Relaxed point defects in Hf3TiO8 (P-1)

Each is one defect in a periodic cell, named by the atoms that it adds and removes. Nearby atoms may have rearranged, and its site needn't be the most stable one. Unless it was free, the lattice is the bulk crystal's, which may come from another functional.

One Hf vacancy (Hf23O64Ti8, charge -3, atomic moments summing to 0.9 μB), loosely relaxed in r2SCAN:
95
Lattice="1.7164 -10.3785 -0.0074 -9.2295 -5.2284 0.0051 0.9972 -5.0406 -10.205" pbc="T T T"
Hf -3.215 -16.972 -9.965
Hf -4.039 -11.779 -9.99
Hf 0.162 -6.58 -9.951
Hf 1.017 -11.773 -9.935
O -4.769 -13.687 -9.382
O -5.627 -8.495 -9.389
O 0.28 -13.662 -9.318
O -0.64 -8.459 -9.317
O -2.11 -15.332 -8.978
O -7.972 -10.178 -8.973
O -2.933 -10.151 -8.984
O -6.619 -17.959 -8.897
O -7.167 -15.39 -8.908
O -2.484 -12.72 -8.855
O -3.347 -7.52 -8.872
O -7.565 -12.788 -8.834
O -4.443 -16.301 -8.513
O -5.258 -11.102 -8.542
O -0.271 -11.092 -8.485
O -1.148 -5.874 -8.542
Hf -3.682 -14.435 -7.87
Hf -4.482 -9.212 -7.898
Hf 1.49 -14.375 -7.777
Hf 0.536 -9.194 -7.838
Ti -1.818 -11.364 -7.415
Ti -2.639 -6.142 -7.439
Ti -6.052 -16.632 -7.343
Ti -6.805 -11.11 -7.342
O -0.292 -14.753 -6.756
O -5.382 -14.723 -6.791
O -1.197 -9.584 -6.764
O -6.171 -9.544 -6.835
O 1.841 -12.853 -6.537
O 0.688 -5.401 -6.496
O -2.539 -15.651 -6.381
O -3.122 -13.062 -6.395
O -3.437 -10.477 -6.37
O -3.947 -7.872 -6.404
O 1.629 -10.422 -6.339
O 1.021 -7.964 -6.297
O -4.967 -17.195 -6.061
O -1.625 -6.974 -6.112
O -5.871 -12.116 -5.997
O -0.826 -12.122 -6.038
Hf -6.608 -14.033 -5.323
Hf -1.576 -14.013 -5.323
Hf -2.431 -8.834 -5.328
Hf 0.106 -6.578 -4.954
Hf 1.002 -11.866 -4.932
Hf -4.137 -11.8 -4.905
Hf -5.046 -6.61 -4.937
O -4.867 -13.703 -4.17
O -0.709 -8.497 -4.167
O -1.599 -3.313 -4.193
O -5.257 -8.416 -3.977
O -3.224 -7.37 -3.969
O -2.574 -12.732 -3.863
O -7.268 -15.389 -3.84
O -7.627 -12.823 -3.818
O -3.086 -10.157 -3.826
O -4.037 -4.938 -3.838
O -8.275 -10.289 -3.709
O -8.639 -7.629 -3.667
O -1.269 -5.875 -3.572
O -0.304 -11.044 -3.486
O -5.365 -11.135 -3.403
O -6.248 -5.899 -3.448
Ti -0.427 -4.013 -2.881
Ti -3.867 -14.485 -2.799
Ti 0.336 -9.284 -2.85
Ti -4.716 -9.461 -2.611
Hf -1.974 -11.434 -2.37
Hf -7.133 -11.468 -2.341
Hf -7.927 -6.293 -2.322
Hf -2.825 -6.189 -2.307
O -5.393 -14.764 -1.712
O -6.296 -9.601 -1.663
O -1.193 -9.556 -1.708
O -2.041 -4.351 -1.722
O -3.15 -13.136 -1.406
O -3.955 -7.953 -1.402
O 1.013 -7.927 -1.378
O 0.157 -2.758 -1.293
O -3.521 -10.524 -1.229
O 1.505 -10.501 -1.235
O -4.404 -5.319 -1.237
O 0.635 -5.314 -1.152
O -5.909 -12.201 -0.879
O -0.84 -12.18 -0.886
O -6.757 -7.029 -0.86
O -1.692 -6.98 -0.847
Hf -6.661 -14.094 -0.235
Hf -2.414 -8.879 -0.201
Hf -3.305 -3.687 -0.249
Hf -7.561 -8.911 -0.144

One Ti vacancy (Hf24O64Ti7, charge -4), loosely relaxed in r2SCAN:
95
Lattice="1.7164 -10.3785 -0.0074 -9.2295 -5.2284 0.0051 0.9972 -5.0406 -10.205" pbc="T T T"
Hf -3.196 -16.958 -9.955
Hf -4.064 -11.786 -9.961
Hf 1.017 -11.77 -9.966
Hf 0.155 -6.584 -9.959
O -4.809 -13.675 -9.374
O -5.621 -8.529 -9.388
O 0.164 -13.637 -9.31
O -0.634 -8.445 -9.323
O -7.316 -15.314 -9.088
O -6.775 -18.095 -9.019
O -1.987 -15.347 -8.958
O -2.99 -10.154 -8.958
O -7.523 -12.75 -8.853
O -2.511 -12.71 -8.874
O -7.971 -10.232 -8.936
O -3.337 -7.537 -8.846
O -4.319 -16.278 -8.585
O -5.299 -11.132 -8.465
O -0.307 -11.11 -8.497
O -1.102 -5.868 -8.508
Hf 1.431 -14.346 -7.886
Hf -4.526 -9.22 -7.864
Hf -3.794 -14.533 -7.849
Hf 0.558 -9.235 -7.847
Ti -2.678 -6.101 -7.459
Ti -6.896 -11.387 -7.395
Ti -1.835 -11.38 -7.421
O -0.302 -14.745 -6.766
O -6.227 -9.568 -6.789
O -1.238 -9.552 -6.807
O -5.321 -14.556 -6.662
O 1.12 -7.75 -6.454
O -2.534 -15.66 -6.356
O -3.043 -13.034 -6.409
O -3.45 -10.466 -6.352
O -3.951 -7.886 -6.38
O 0.771 -5.251 -6.399
O 1.84 -13.136 -6.299
O 1.379 -10.265 -6.226
O -1.643 -6.926 -6.065
O -5.864 -12.055 -5.964
O -0.777 -12.107 -6.036
O -6.657 -6.984 -5.82
Hf -6.608 -14.039 -5.337
Hf -1.553 -13.999 -5.324
Hf -2.414 -8.808 -5.323
Hf -7.423 -8.736 -5.349
Hf 0.993 -11.772 -4.968
Hf -4.093 -11.822 -4.91
Hf -5 -6.643 -4.92
Hf 0.089 -6.569 -4.94
O -0.67 -8.489 -4.199
O -4.855 -13.698 -4.124
O -5.671 -8.583 -4.114
O -1.571 -3.297 -4.125
O -7.625 -12.759 -3.868
O -2.528 -12.722 -3.867
O -8.142 -10.168 -3.87
O -7.223 -15.372 -3.781
O -3.074 -10.164 -3.846
O -8.487 -7.612 -3.767
O -3.384 -7.572 -3.825
O -3.956 -4.941 -3.823
O -0.271 -11.055 -3.459
O -1.168 -5.851 -3.485
O -5.3 -11.11 -3.415
O -6.154 -5.929 -3.353
Ti -3.857 -14.503 -2.776
Ti -4.677 -9.315 -2.76
Ti 0.347 -9.273 -2.82
Ti -0.495 -4.073 -2.823
Hf -7.039 -11.47 -2.363
Hf -1.977 -11.434 -2.357
Hf -7.906 -6.258 -2.321
Hf -2.857 -6.236 -2.348
O -5.378 -14.771 -1.699
O -6.24 -9.593 -1.698
O -1.195 -9.547 -1.72
O -2.039 -4.37 -1.69
O -3.109 -13.167 -1.421
O -4.035 -7.95 -1.368
O 1.019 -7.945 -1.449
O 0.655 -5.335 -1.313
O 0.156 -2.749 -1.344
O -3.518 -10.52 -1.237
O 1.505 -10.496 -1.21
O -4.372 -5.342 -1.211
O -5.906 -12.228 -0.897
O -0.849 -12.174 -0.867
O -1.71 -6.997 -0.888
O -6.782 -7.006 -0.836
Hf -6.677 -14.088 -0.194
Hf -7.529 -8.939 -0.222
Hf -2.48 -8.884 -0.201
Hf -3.317 -3.702 -0.218

One Ti vacancy (Hf24O64Ti7, charge -3, atomic moments summing to 0.8 μB), loosely relaxed in r2SCAN:
95
Lattice="1.7164 -10.3785 -0.0074 -9.2295 -5.2284 0.0051 0.9972 -5.0406 -10.205" pbc="T T T"
Hf -4.061 -11.777 -9.969
Hf 1.017 -11.765 -9.968
Hf 0.148 -6.587 -9.96
Hf -3.215 -16.956 -9.947
O -4.787 -13.669 -9.382
O -5.639 -8.514 -9.362
O 0.162 -13.635 -9.312
O -0.637 -8.443 -9.312
O -7.307 -15.31 -9.084
O -6.779 -18.096 -9.017
O -1.978 -15.331 -8.97
O -2.502 -12.717 -8.876
O -7.969 -10.233 -8.925
O -2.987 -10.152 -8.95
O -7.52 -12.749 -8.848
O -3.346 -7.53 -8.841
O -4.311 -16.224 -8.556
O -5.309 -11.12 -8.481
O -0.297 -11.1 -8.495
O -1.107 -5.87 -8.505
Hf -3.635 -14.487 -7.936
Hf 1.424 -14.347 -7.885
Hf -4.525 -9.222 -7.855
Hf 0.563 -9.225 -7.852
Ti -6.901 -11.39 -7.418
Ti -1.818 -11.362 -7.416
Ti -2.661 -6.124 -7.443
O -0.303 -14.756 -6.762
O -1.211 -9.563 -6.784
O -5.343 -14.512 -6.744
O -6.204 -9.612 -6.741
O -2.528 -15.665 -6.362
O -3.068 -13.069 -6.407
O -3.432 -10.482 -6.352
O -3.945 -7.894 -6.373
O 1.107 -7.747 -6.442
O 0.776 -5.254 -6.402
O 1.833 -13.141 -6.295
O 1.447 -10.265 -6.227
O -1.64 -6.936 -6.059
O -5.806 -12.178 -6.043
O -0.789 -12.117 -6.034
O -4.944 -17.344 -5.836
Hf -6.675 -14.018 -5.266
Hf -1.551 -14.015 -5.314
Hf -2.414 -8.82 -5.307
Hf -7.427 -8.729 -5.343
Hf 0.984 -11.783 -4.958
Hf -4.095 -11.837 -4.91
Hf -4.989 -6.647 -4.917
Hf 0.074 -6.55 -4.937
O -4.865 -13.736 -4.162
O -0.663 -8.486 -4.19
O -5.677 -8.57 -4.113
O -1.575 -3.295 -4.125
O -7.613 -12.739 -3.886
O -2.55 -12.741 -3.862
O -8.151 -10.159 -3.865
O -7.25 -15.363 -3.759
O -3.084 -10.171 -3.837
O -8.495 -7.6 -3.77
O -3.373 -7.575 -3.826
O -3.959 -4.952 -3.824
O -0.291 -11.063 -3.461
O -1.174 -5.845 -3.482
O -5.32 -11.115 -3.445
O -6.154 -5.93 -3.35
Ti -3.864 -14.513 -2.778
Ti -4.679 -9.313 -2.768
Ti 0.325 -9.286 -2.806
Ti -0.5 -4.069 -2.811
Hf -7.041 -11.459 -2.359
Hf -1.997 -11.447 -2.349
Hf -7.908 -6.262 -2.314
Hf -2.86 -6.23 -2.349
O -5.385 -14.765 -1.705
O -6.238 -9.594 -1.703
O -1.203 -9.558 -1.719
O -2.045 -4.366 -1.687
O 1.018 -7.945 -1.462
O -3.127 -13.159 -1.405
O -4.034 -7.943 -1.378
O 0.651 -5.327 -1.311
O 0.159 -2.748 -1.342
O -3.53 -10.516 -1.237
O 1.499 -10.497 -1.203
O -4.379 -5.33 -1.214
O -5.917 -12.216 -0.882
O -0.851 -12.176 -0.868
O -1.706 -6.993 -0.894
O -6.779 -7.002 -0.834
Hf -6.683 -14.087 -0.194
Hf -7.52 -8.936 -0.224
Hf -2.466 -8.871 -0.232
Hf -3.323 -3.692 -0.215

One interstitial O atom (Hf24O65Ti8, charge -2), loosely relaxed in r2SCAN:
97
Lattice="1.7164 -10.3785 -0.0074 -9.2295 -5.2284 0.0051 0.9972 -5.0406 -10.205" pbc="T T T"
Hf -3.169 -16.963 -10.042
Hf 0.986 -11.714 -10.019
Hf 0.126 -6.543 -10.013
Hf -4.087 -11.686 -9.934
O -5.528 -8.542 -9.552
O 0.217 -13.616 -9.36
O -4.82 -13.628 -9.329
O -0.645 -8.419 -9.342
O -7.209 -15.328 -9.052
O -2.139 -15.275 -8.997
O -8.064 -10.141 -9.047
O -6.745 -17.907 -8.919
O -2.511 -12.645 -8.892
O -3.086 -10.07 -8.916
O -7.569 -12.737 -8.838
O -3.348 -7.425 -8.836
O -0.313 -11.035 -8.573
O -4.384 -16.36 -8.527
O -5.43 -11.054 -8.461
O -1.134 -5.848 -8.529
Hf -3.687 -14.417 -7.88
Hf 1.42 -14.358 -7.905
Hf 0.542 -9.213 -7.898
Hf -4.814 -9.186 -7.729
Ti -2.656 -6.121 -7.459
Ti -5.802 -16.845 -7.377
Ti -1.839 -11.312 -7.442
Ti -6.857 -11.54 -7.29
O -6.647 -8.271 -7.303
O -5.336 -14.949 -6.816
O -0.299 -14.729 -6.78
O -1.145 -9.543 -6.765
O 0.843 -5.301 -6.46
O -2.548 -15.655 -6.372
O -3.086 -13.06 -6.448
O 1.936 -13.087 -6.354
O -3.337 -10.48 -6.382
O 1.57 -10.484 -6.4
O 1.138 -7.871 -6.391
O -4.003 -7.885 -6.313
O -5.703 -12.526 -6.227
O -0.774 -12.117 -6.099
O -5.874 -10.175 -6.117
O -1.631 -6.927 -6.092
O -5.127 -17.08 -5.593
Hf -6.569 -14.196 -5.369
Hf -7.302 -8.819 -5.373
Hf -1.574 -13.965 -5.346
Hf -2.416 -8.803 -5.337
Hf -4.213 -11.761 -4.998
Hf 0.961 -11.832 -4.941
Hf 0.099 -6.605 -4.924
Hf -4.932 -6.565 -4.841
O -4.849 -13.767 -4.214
O -0.68 -8.463 -4.187
O -1.592 -3.282 -4.163
O -5.692 -8.458 -4.087
O -7.255 -15.449 -3.856
O -7.586 -12.82 -3.871
O -2.604 -12.645 -3.943
O -8.121 -10.216 -3.913
O -3.145 -10.087 -3.856
O -8.512 -7.689 -3.757
O -3.364 -7.5 -3.828
O -3.958 -4.903 -3.837
O -0.313 -11.026 -3.505
O -1.155 -5.827 -3.489
O -5.338 -11.11 -3.436
O -6.1 -5.919 -3.263
Ti -3.887 -14.472 -2.788
Ti -4.69 -9.271 -2.753
Ti 0.34 -9.272 -2.815
Ti -0.497 -4.063 -2.829
Hf -7.056 -11.453 -2.383
Hf -2.014 -11.405 -2.412
Hf -7.914 -6.278 -2.343
Hf -2.856 -6.176 -2.342
O -5.451 -14.714 -1.776
O -6.253 -9.563 -1.701
O -1.206 -9.517 -1.746
O -2.05 -4.317 -1.701
O -3.146 -13.105 -1.437
O -4.051 -7.909 -1.37
O 1.015 -7.905 -1.409
O -3.532 -10.477 -1.273
O 1.485 -10.474 -1.301
O 0.632 -5.278 -1.317
O 0.155 -2.712 -1.336
O -4.374 -5.289 -1.195
O -5.932 -12.155 -0.861
O -0.892 -12.13 -0.885
O -1.72 -6.972 -0.908
O -6.801 -6.955 -0.808
Hf -6.656 -14.073 -0.24
Hf -7.524 -8.889 -0.228
Hf -2.482 -8.839 -0.241
Hf -3.366 -3.666 -0.179

One interstitial O atom (Hf24O65Ti8, charge -1, atomic moments summing to 0.9 μB), loosely relaxed in r2SCAN:
97
Lattice="1.7164 -10.3785 -0.0074 -9.2295 -5.2284 0.0051 0.9972 -5.0406 -10.205" pbc="T T T"
Hf -3.182 -16.957 -10.034
Hf -4.081 -11.701 -9.95
Hf 0.98 -11.724 -10.021
Hf 0.131 -6.548 -10.002
O -5.596 -8.526 -9.479
O 0.215 -13.625 -9.361
O -4.826 -13.607 -9.315
O -0.638 -8.429 -9.339
O -7.171 -15.35 -9.01
O -2.141 -15.286 -8.989
O -8.052 -10.133 -9.017
O -6.745 -17.909 -8.922
O -2.509 -12.652 -8.879
O -3.08 -10.07 -8.922
O -7.559 -12.739 -8.841
O -3.377 -7.449 -8.829
O -4.455 -16.262 -8.598
O -0.302 -11.044 -8.563
O -5.413 -11.053 -8.485
O -1.139 -5.864 -8.523
Hf -3.676 -14.396 -7.881
Hf 1.391 -14.367 -7.9
Hf 0.539 -9.213 -7.894
Hf -4.709 -9.199 -7.766
Ti -5.899 -16.702 -7.468
Ti -1.824 -11.333 -7.427
Ti -2.661 -6.143 -7.443
Ti -6.851 -11.514 -7.321
O -6.615 -8.043 -7.303
O -5.321 -14.903 -6.772
O -0.305 -14.752 -6.77
O -1.13 -9.566 -6.749
O -2.552 -15.67 -6.373
O -3.078 -13.064 -6.423
O 1.924 -13.098 -6.355
O -3.338 -10.491 -6.382
O 1.613 -10.495 -6.407
O 1.13 -7.873 -6.394
O 0.84 -5.291 -6.447
O -3.972 -7.896 -6.32
O -5.722 -12.448 -6.187
O -5.916 -10.054 -6.24
O -0.77 -12.134 -6.09
O -1.626 -6.941 -6.084
O -5.07 -17.167 -5.722
Hf -7.361 -8.848 -5.35
Hf -6.581 -14.148 -5.346
Hf -1.566 -13.987 -5.336
Hf -2.4 -8.823 -5.324
Hf -4.171 -11.778 -4.965
Hf 0.958 -11.83 -4.935
Hf 0.097 -6.606 -4.921
Hf -4.894 -6.588 -4.843
O -4.869 -13.729 -4.183
O -0.675 -8.468 -4.179
O -1.586 -3.286 -4.154
O -5.707 -8.46 -4.087
O -7.269 -15.434 -3.858
O -7.584 -12.799 -3.875
O -2.603 -12.694 -3.903
O -8.13 -10.202 -3.898
O -3.133 -10.118 -3.854
O -8.498 -7.664 -3.782
O -3.355 -7.52 -3.827
O -3.953 -4.928 -3.832
O -5.357 -11.086 -3.463
O -0.32 -11.04 -3.498
O -1.15 -5.835 -3.476
O -6.156 -5.893 -3.375
Ti -3.877 -14.467 -2.801
Ti -4.705 -9.285 -2.763
Ti 0.325 -9.284 -2.807
Ti -0.51 -4.066 -2.814
Hf -7.058 -11.453 -2.378
Hf -2.013 -11.42 -2.389
Hf -7.911 -6.278 -2.348
Hf -2.85 -6.195 -2.334
O -5.421 -14.745 -1.751
O -6.245 -9.58 -1.686
O -1.209 -9.533 -1.735
O -2.05 -4.328 -1.695
O -3.158 -13.117 -1.411
O -4.048 -7.922 -1.371
O 1.006 -7.912 -1.411
O -3.536 -10.493 -1.266
O 1.487 -10.481 -1.292
O 0.637 -5.28 -1.291
O 0.157 -2.716 -1.342
O -4.374 -5.3 -1.208
O -5.92 -12.189 -0.891
O -0.886 -12.145 -0.874
O -1.722 -6.983 -0.897
O -6.779 -6.979 -0.846
Hf -6.67 -14.085 -0.261
Hf -7.517 -8.89 -0.227
Hf -2.49 -8.852 -0.24
Hf -3.36 -3.672 -0.19

One interstitial Hf atom (Hf25O64Ti8, charge +4), loosely relaxed in r2SCAN:
97
Lattice="1.7164 -10.3785 -0.0074 -9.2295 -5.2284 0.0051 0.9972 -5.0406 -10.205" pbc="T T T"
Hf -3.128 -16.97 -10.065
Hf -4.037 -11.826 -10.008
Hf 0.903 -11.75 -10.037
Hf 0.068 -6.594 -10.044
O 0.242 -13.662 -9.368
O -0.624 -8.475 -9.406
O -4.781 -13.725 -9.345
O -5.671 -8.472 -9.254
O -2.094 -15.406 -9
O -2.873 -10.25 -9.02
O -6.703 -17.732 -8.94
O -7.205 -15.153 -8.922
O -2.45 -12.777 -8.867
O -3.334 -7.613 -8.885
O -7.59 -12.591 -8.842
O -7.919 -9.861 -8.806
O -5.28 -11.104 -8.5
O -0.232 -11.072 -8.492
O -1.11 -5.952 -8.507
O -4.47 -16.374 -8.448
Hf -3.501 -14.367 -7.895
Hf -4.269 -9.383 -7.87
Hf -5.208 -18.335 -7.781
Hf 1.219 -14.475 -7.849
Hf 0.377 -9.114 -7.845
Ti -6.151 -15.837 -7.574
Ti -6.885 -11.406 -7.426
Ti -1.754 -11.439 -7.407
Ti -2.724 -6.274 -7.395
O -5.305 -14.507 -6.769
O -0.342 -14.889 -6.695
O -1.213 -9.629 -6.739
O -6.164 -9.504 -6.745
O 2.125 -13.235 -6.471
O -3.937 -7.877 -6.451
O -2.592 -15.679 -6.391
O -3.003 -13.043 -6.407
O -3.406 -10.513 -6.364
O 1.659 -10.428 -6.354
O 1.081 -7.886 -6.37
O 0.848 -5.35 -6.312
O -4.989 -17.29 -6.089
O -0.665 -12.224 -6.113
O -1.636 -7.017 -6.081
O -5.863 -12.082 -6.015
Hf -1.545 -14.046 -5.274
Hf -2.436 -8.848 -5.269
Hf -6.644 -13.956 -5.197
Hf -7.479 -8.958 -5.091
Hf -4.123 -11.835 -4.895
Hf 0.968 -11.833 -4.907
Hf -5 -6.636 -4.916
Hf 0.044 -6.634 -4.901
O -4.882 -13.696 -4.158
O -5.729 -8.517 -4.164
O -0.706 -8.519 -4.175
O -1.518 -3.314 -4.156
O -8.435 -7.6 -3.867
O -3.454 -7.612 -3.86
O -7.299 -15.387 -3.82
O -7.63 -12.779 -3.824
O -2.573 -12.811 -3.842
O -3.113 -10.206 -3.845
O -3.974 -5.01 -3.847
O -8.206 -10.242 -3.741
O -5.375 -11.072 -3.463
O -0.305 -11.084 -3.519
O -6.222 -5.886 -3.475
O -1.221 -5.892 -3.478
Ti -3.825 -14.513 -2.817
Ti -4.7 -9.316 -2.791
Ti 0.298 -9.303 -2.828
Ti -0.582 -4.143 -2.754
Hf -2.002 -11.46 -2.396
Hf -7.902 -6.276 -2.358
Hf -2.91 -6.287 -2.374
Hf -7.048 -11.453 -2.315
O -5.379 -14.788 -1.722
O -6.251 -9.576 -1.712
O -1.188 -9.598 -1.726
O -2.077 -4.42 -1.704
O -3.193 -13.149 -1.372
O -4.035 -7.977 -1.38
O 1.003 -7.937 -1.412
O 0.151 -2.74 -1.403
O -3.537 -10.524 -1.279
O -4.435 -5.336 -1.266
O 1.507 -10.516 -1.21
O 0.661 -5.304 -1.176
O -5.875 -12.236 -0.875
O -0.882 -12.228 -0.924
O -6.754 -7.011 -0.878
O -1.751 -7.033 -0.902
Hf -6.703 -14.117 -0.404
Hf -2.464 -8.921 -0.271
Hf -7.5 -8.843 -0.286
Hf -3.348 -3.734 -0.272

One interstitial Hf atom (Hf25O64Ti8, charge +3, atomic moments summing to 1 μB), loosely relaxed in r2SCAN:
97
Lattice="1.7164 -10.3785 -0.0074 -9.2295 -5.2284 0.0051 0.9972 -5.0406 -10.205" pbc="T T T"
Hf -3.134 -16.97 -10.057
Hf -4.048 -11.837 -10.008
Hf 0.921 -11.743 -10.036
Hf 0.094 -6.579 -10.028
O 0.234 -13.661 -9.368
O -0.611 -8.473 -9.412
O -4.799 -13.728 -9.34
O -5.652 -8.501 -9.287
O -6.686 -17.849 -9.038
O -2.105 -15.4 -8.985
O -2.876 -10.254 -9.022
O -7.239 -15.247 -8.934
O -2.479 -12.784 -8.851
O -7.566 -12.637 -8.858
O -7.936 -9.964 -8.858
O -3.33 -7.611 -8.88
O -4.435 -16.4 -8.462
O -5.28 -11.115 -8.494
O -0.246 -11.094 -8.488
O -1.109 -5.942 -8.506
Hf 1.256 -14.456 -7.867
Hf -3.598 -14.422 -7.864
Hf -4.267 -9.39 -7.867
Hf -5.151 -18.257 -7.81
Hf 0.413 -9.113 -7.849
Ti -6.276 -16.06 -7.462
Ti -6.891 -11.403 -7.427
Ti -1.765 -11.437 -7.431
Ti -2.717 -6.252 -7.403
O -1.238 -9.586 -6.789
O -6.172 -9.494 -6.766
O -0.32 -14.847 -6.717
O -5.336 -14.634 -6.714
O 2.143 -13.085 -6.548
O -2.559 -15.698 -6.379
O -3.043 -13.081 -6.394
O -3.405 -10.524 -6.364
O -3.933 -7.895 -6.443
O 1.097 -7.79 -6.418
O 1.499 -10.338 -6.285
O 0.819 -5.26 -6.316
O -0.711 -12.195 -6.089
O -1.643 -6.983 -6.069
O -4.931 -17.346 -6.011
O -5.848 -12.079 -6.027
Hf -1.547 -14.044 -5.29
Hf -2.418 -8.846 -5.276
Hf -6.639 -13.952 -5.235
Hf -7.462 -8.893 -5.116
Hf -4.111 -11.844 -4.893
Hf 0.93 -11.794 -4.885
Hf -4.962 -6.644 -4.893
Hf 0.055 -6.595 -4.909
O -0.681 -8.511 -4.201
O -1.512 -3.314 -4.173
O -4.886 -13.696 -4.144
O -5.716 -8.536 -4.135
O -7.628 -12.749 -3.852
O -8.449 -7.574 -3.879
O -3.421 -7.606 -3.85
O -7.289 -15.365 -3.803
O -2.563 -12.804 -3.839
O -8.183 -10.203 -3.757
O -3.105 -10.203 -3.846
O -3.96 -4.998 -3.839
O -5.358 -11.086 -3.452
O -0.316 -11.072 -3.499
O -6.199 -5.897 -3.457
O -1.196 -5.888 -3.463
Ti -3.824 -14.51 -2.816
Ti -4.697 -9.336 -2.767
Ti 0.301 -9.285 -2.827
Ti -0.566 -4.127 -2.763
Hf -2.004 -11.453 -2.38
Hf -7.892 -6.278 -2.358
Hf -2.895 -6.277 -2.362
Hf -7.046 -11.453 -2.33
O -5.368 -14.798 -1.717
O -6.246 -9.592 -1.692
O -1.201 -9.575 -1.729
O -2.074 -4.401 -1.714
O -3.178 -13.146 -1.377
O -4.035 -7.976 -1.374
O 0.999 -7.94 -1.445
O 0.155 -2.744 -1.406
O -3.537 -10.523 -1.267
O -4.424 -5.339 -1.257
O 1.498 -10.519 -1.233
O 0.651 -5.308 -1.205
O -5.873 -12.248 -0.893
O -0.872 -12.207 -0.907
O -6.764 -7.029 -0.87
O -1.755 -7.016 -0.879
Hf -6.713 -14.13 -0.411
Hf -3.336 -3.724 -0.27
Hf -7.518 -8.876 -0.25
Hf -2.476 -8.915 -0.246

One interstitial Ti atom (Hf24O64Ti9, charge +4), loosely relaxed in r2SCAN:
97
Lattice="1.7164 -10.3785 -0.0074 -9.2295 -5.2284 0.0051 0.9972 -5.0406 -10.205" pbc="T T T"
Hf -3.12 -16.967 -10.081
Hf -4.028 -11.84 -10.013
Hf 0.938 -11.792 -10.007
Hf 0.106 -6.575 -10.013
O -0.609 -8.479 -9.385
O -4.775 -13.738 -9.334
O 0.297 -13.682 -9.349
O -5.7 -8.486 -9.233
O -2.096 -15.406 -8.991
O -2.882 -10.256 -9.015
O -8.033 -10.132 -8.973
O -7.163 -15.298 -8.913
O -3.363 -7.628 -8.879
O -6.597 -17.921 -8.755
O -2.445 -12.783 -8.844
O -7.549 -12.71 -8.815
O -5.292 -11.104 -8.498
O -0.219 -11.11 -8.457
O -1.144 -5.984 -8.467
O -4.435 -16.408 -8.433
Hf -3.509 -14.377 -7.881
Hf -4.273 -9.382 -7.86
Ti -5.025 -18.226 -7.827
Hf 1.291 -14.503 -7.809
Hf 0.398 -9.157 -7.844
Ti -6.154 -15.93 -7.475
Ti -6.89 -11.436 -7.472
Ti -1.763 -11.441 -7.395
Ti -2.712 -6.256 -7.397
O -6.261 -9.406 -6.863
O -5.328 -14.541 -6.755
O -1.238 -9.605 -6.765
O -0.375 -14.854 -6.738
O -2.622 -15.68 -6.369
O -3.038 -13.052 -6.392
O -3.43 -10.51 -6.355
O -3.963 -7.889 -6.436
O 0.836 -5.351 -6.356
O 1.906 -13.24 -6.308
O 1.632 -10.438 -6.334
O 1.057 -7.903 -6.349
O -5.058 -17.314 -6.165
O -0.736 -12.189 -6.046
O -5.888 -12.053 -6.013
O -1.671 -6.986 -6.026
Hf -1.556 -14.051 -5.267
Hf -2.431 -8.846 -5.26
Hf -6.662 -13.96 -5.176
Hf -7.533 -8.944 -5.159
Hf 0.955 -11.871 -4.89
Hf -4.129 -11.841 -4.884
Hf -4.992 -6.649 -4.904
Hf 0.042 -6.647 -4.887
O -5.757 -8.533 -4.207
O -0.707 -8.53 -4.168
O -4.9 -13.695 -4.143
O -1.562 -3.327 -4.109
O -7.29 -15.417 -3.837
O -7.644 -12.808 -3.78
O -2.595 -12.828 -3.818
O -8.195 -10.257 -3.778
O -3.116 -10.21 -3.84
O -8.451 -7.64 -3.818
O -3.481 -7.621 -3.835
O -3.973 -5.028 -3.833
O -0.316 -11.085 -3.488
O -6.241 -5.889 -3.503
O -5.37 -11.078 -3.441
O -1.203 -5.908 -3.443
Ti -3.821 -14.517 -2.814
Ti -4.716 -9.311 -2.81
Ti 0.307 -9.339 -2.81
Ti -0.567 -4.143 -2.746
Hf -2 -11.464 -2.375
Hf -7.901 -6.297 -2.351
Hf -7.047 -11.46 -2.298
Hf -2.895 -6.289 -2.347
O -5.368 -14.806 -1.697
O -6.249 -9.574 -1.712
O -1.192 -9.583 -1.717
O -2.071 -4.418 -1.69
O -3.191 -13.154 -1.362
O -4.008 -7.975 -1.358
O 0.155 -2.745 -1.358
O -3.532 -10.521 -1.267
O 1.481 -10.522 -1.29
O 1.012 -7.939 -1.337
O -4.431 -5.34 -1.26
O 0.66 -5.316 -1.173
O -0.885 -12.2 -0.878
O -6.754 -7.03 -0.862
O -5.894 -12.245 -0.835
O -1.728 -7.01 -0.844
Hf -6.707 -14.174 -0.379
Hf -7.5 -8.877 -0.257
Hf -3.329 -3.725 -0.255
Hf -2.443 -8.924 -0.241
